Relaxed crystal structures

NbMoGe4 (P4/mmm), relaxed in r2SCAN:
{"group": "P4/mmm", "cell": {"a": 3.35, "c": 8.353}, "sites": [["Nb", "1a", 0, 0, 0], ["Mo", "1d", 0.5, 0.5, 0.5], ["Ge", "2g", 0, 0, 0.3403], ["Ge", "2h", 0.5, 0.5, 0.1663]]}

NbBeGe (P63/mmc), relaxed in r2SCAN:
{"group": "P6_3/mmc", "cell": {"a": 3.74, "c": 6.752}, "sites": [["Nb", "2a", 0, 0, 0], ["Be", "2c", "1/3", "2/3", 0.25], ["Ge", "2d", "1/3", "2/3", 0.75]]}

NbGe2 (Fddd), relaxed in r2SCAN:
{"group": "Fddd", "origin": 2, "cell": {"a": 4.989, "b": 8.841, "c": 8.879}, "sites": [["Nb", "8a", 0.125, 0.125, 0.125], ["Ge", "16g", 0.125, 0.125, 0.4688]]}

NbZn2Ge (I4/mmm), relaxed in r2SCAN:
{"group": "I4/mmm", "cell": {"a": 3.676, "c": 9.212}, "sites": [["Nb", "2a", 0, 0, 0], ["Ge", "2b", 0, 0, 0.5], ["Zn", "4d", 0, 0.5, 0.25]]}

Nb2GeAs (P-6m2), relaxed in r2SCAN:
{"group": "P-6m2", "cell": {"a": 3.305, "c": 7.385}, "sites": [["Nb", "2g", 0, 0, 0.2588], ["Ge", "1c", "1/3", "2/3", 0], ["As", "1d", "1/3", "2/3", 0.5]]}

NbMo2Ge (P42/mmc), relaxed in r2SCAN:
{"group": "P4_2/mmc", "cell": {"a": 4.996, "c": 4.997}, "sites": [["Nb", "2e", 0, 0, 0.25], ["Mo", "4k", 0.2518, 0.5, 0.5], ["Ge", "2c", 0, 0.5, 0]]}

Mn2NbGe (I4/mmm), relaxed in r2SCAN:
{"group": "I4/mmm", "cell": {"a": 3.785, "c": 8.51}, "sites": [["Mn", "4d", 0, 0.5, 0.25], ["Nb", "2a", 0, 0, 0], ["Ge", "2b", 0, 0, 0.5]]}

NbTc2Ge (Cmcm), relaxed in r2SCAN:
{"group": "Cmcm", "cell": {"a": 6.105, "b": 8.767, "c": 4.461}, "sites": [["Nb", "4c", 0, 0.1325, 0.25], ["Ge", "4c", 0, 0.641, 0.25], ["Tc", "8g", 0.2445, 0.3864, 0.25]]}

NbTc2Ge (P63/mmc), relaxed in r2SCAN:
{"group": "P6_3/mmc", "cell": {"a": 4.295, "c": 8.089}, "sites": [["Nb", "2c", "1/3", "2/3", 0.25], ["Ge", "2a", 0, 0, 0], ["Tc", "4f", "1/3", "2/3", 0.5985]]}
